Relaxed crystal structures

Sb2O3 (Cmcm), relaxed in PBE:
{"group": "Cmcm", "cell": {"a": 16.014, "b": 8.437, "c": 4.255}, "sites": [["Sb", "8g", 0.1178, 0.1571, 0.25], ["O", "8g", 0.1158, 0.9171, 0.25], ["O", "4c", 0, 0.2199, 0.25]]}

Sb2O3 (Pmn21), relaxed in PBE:
{"group": "Pmn2_1", "cell": {"a": 4.246, "b": 8.05, "c": 6.13}, "sites": [["Sb", "2a", 0, 0.7219, 0.1848], ["Sb", "2a", 0, 0.1675, 0.276], ["O", "2a", 0, 0.8082, 0.8765], ["O", "2a", 0, 0.9288, 0.3587], ["O", "2a", 0, 0.252, 0.5897]]}
